Relaxed structures: K2Li2SnTe4

Biaxial strain was applied to K2Li2SnTe4 in the (001) plane. Positive strain is tensile. Indices refer to the conventional cell of the ordered crystal (Fmm2). The atoms and the rest of the lattice relaxed, so that the only stress is the imposed one.

K2Li2SnTe4 (Fmm2), relaxed in r2SCAN:
{"group": "Fmm2", "cell": {"a": 12.37, "b": 12.506, "c": 7.506}, "sites": [["K", "8b", 0.25, 0.25, 0.0026], ["Li", "8d", 0.1168, 0, 0.1063], ["Sn", "4a", 0, 0, 0.5224], ["Te", "8c", 0, 0.1678, 0.2784], ["Te", "8d", 0.1762, 0, 0.7491]]}

K2Li2SnTe4 (Fmm2), +1.2% biaxial strain in the (001) plane, relaxed in r2SCAN:
{"group": "Fmm2", "cell": {"a": 12.519, "b": 12.655, "c": 7.477}, "sites": [["K", "8b", 0.25, 0.25, 0.0015], ["Li", "8d", 0.1171, 0, 0.1072], ["Sn", "4a", 0, 0, 0.5234], ["Te", "8c", 0, 0.1661, 0.2787], ["Te", "8d", 0.1758, 0, 0.7485]]}

K2Li2SnTe4 (Fmm2), +1.2% biaxial strain in the (001) plane, relaxed in PBEsol:
{"group": "Fmm2", "cell": {"a": 12.342, "b": 12.395, "c": 7.358}, "sites": [["K", "8b", 0.25, 0.25, 0.4989], ["Li", "8c", 0, 0.1155, 0.8917], ["Sn", "4a", 0, 0, 0.4769], ["Te", "8c", 0, 0.1778, 0.249], ["Te", "8d", 0.1709, 0, 0.7243]]}

K2Li2SnTe4 (Fmm2), +2.4% biaxial strain in the (001) plane, relaxed in r2SCAN:
{"group": "Fmm2", "cell": {"a": 12.667, "b": 12.805, "c": 7.45}, "sites": [["K", "8b", 0.25, 0.25, 0.0004], ["Li", "8d", 0.1173, 0, 0.108], ["Sn", "4a", 0, 0, 0.5244], ["Te", "8c", 0, 0.1644, 0.279], ["Te", "8d", 0.1752, 0, 0.748]]}

K2Li2SnTe4 (Fmm2), +2.4% biaxial strain in the (001) plane, relaxed in PBEsol:
{"group": "Fmm2", "cell": {"a": 12.488, "b": 12.542, "c": 7.329}, "sites": [["K", "8b", 0.25, 0.25, 0.5], ["Li", "8c", 0, 0.1158, 0.1092], ["Sn", "4a", 0, 0, 0.5242], ["Te", "8c", 0, 0.1773, 0.7503], ["Te", "8d", 0.1691, 0, 0.2759]]}

K2Li2SnTe4 (Fmm2), +3.6% biaxial strain in the (001) plane, relaxed in r2SCAN:
{"group": "Fmm2", "cell": {"a": 12.816, "b": 12.955, "c": 7.425}, "sites": [["K", "8b", 0.25, 0.25, 0.4992], ["Li", "8d", 0.1175, 0, 0.1088], ["Sn", "4a", 0, 0, 0.5255], ["Te", "8c", 0, 0.1627, 0.2794], ["Te", "8d", 0.1747, 0, 0.7474]]}

K2Li2SnTe4 (Fmm2), +3.6% biaxial strain in the (001) plane, relaxed in PBEsol:
{"group": "Fmm2", "cell": {"a": 12.634, "b": 12.689, "c": 7.303}, "sites": [["K", "8b", 0.25, 0.25, 0.0012], ["Li", "8c", 0, 0.116, 0.8898], ["Sn", "4a", 0, 0, 0.4747], ["Te", "8c", 0, 0.1768, 0.2504], ["Te", "8d", 0.1673, 0, 0.7237]]}

K2Li2SnTe4 (Fmm2), +3.6% biaxial strain in the (001) plane, other dimensions held, relaxed in r2SCAN:
{"group": "Fmm2", "cell": {"a": 12.816, "b": 12.955, "c": 7.506}, "sites": [["K", "8b", 0.25, 0.25, 0.4986], ["Li", "8d", 0.1178, 0, 0.1084], ["Sn", "4a", 0, 0, 0.5256], ["Te", "8c", 0, 0.1623, 0.281], ["Te", "8d", 0.1743, 0, 0.7468]]}

K2Li2SnTe4 (Fmm2), +3.6% biaxial strain in the (001) plane, other dimensions held, relaxed in PBEsol:
{"group": "Fmm2", "cell": {"a": 12.634, "b": 12.689, "c": 7.389}, "sites": [["K", "8b", 0.25, 0.25, 0.0017], ["Li", "8c", 0, 0.1163, 0.8906], ["Sn", "4a", 0, 0, 0.4745], ["Te", "8c", 0, 0.1763, 0.251], ["Te", "8d", 0.1667, 0, 0.7219]]}
